Relaxed crystal structures

Ba4Pt2Br (R-3m), relaxed in r2SCAN+rVV10:
{"group": "R-3m", "cell": {"a": 4.516, "c": 46.341}, "sites": [["Ba", "6c", 0, 0, 0.1232], ["Ba", "6c", 0, 0, 0.2837], ["Pt", "6c", 0, 0, 0.4198], ["Br", "3a", 0, 0, 0]]}

Bi3Se4 (R-3m), relaxed in r2SCAN:
{"group": "R-3m", "cell": {"a": 4.336, "c": 38.948}, "sites": [["Bi", "3a", 0, 0, 0], ["Bi", "6c", 0, 0, 0.4262], ["Se", "6c", 0, 0, 0.1281], ["Se", "6c", 0, 0, 0.2916]]}

Th4C3 (R-3m), relaxed in r2SCAN+rVV10:
{"group": "R-3m", "cell": {"a": 3.745, "c": 37.574}, "sites": [["Th", "6c", 0, 0, 0.1203], ["Th", "6c", 0, 0, 0.3736], ["C", "3a", 0, 0, 0], ["C", "6c", 0, 0, 0.2469]]}
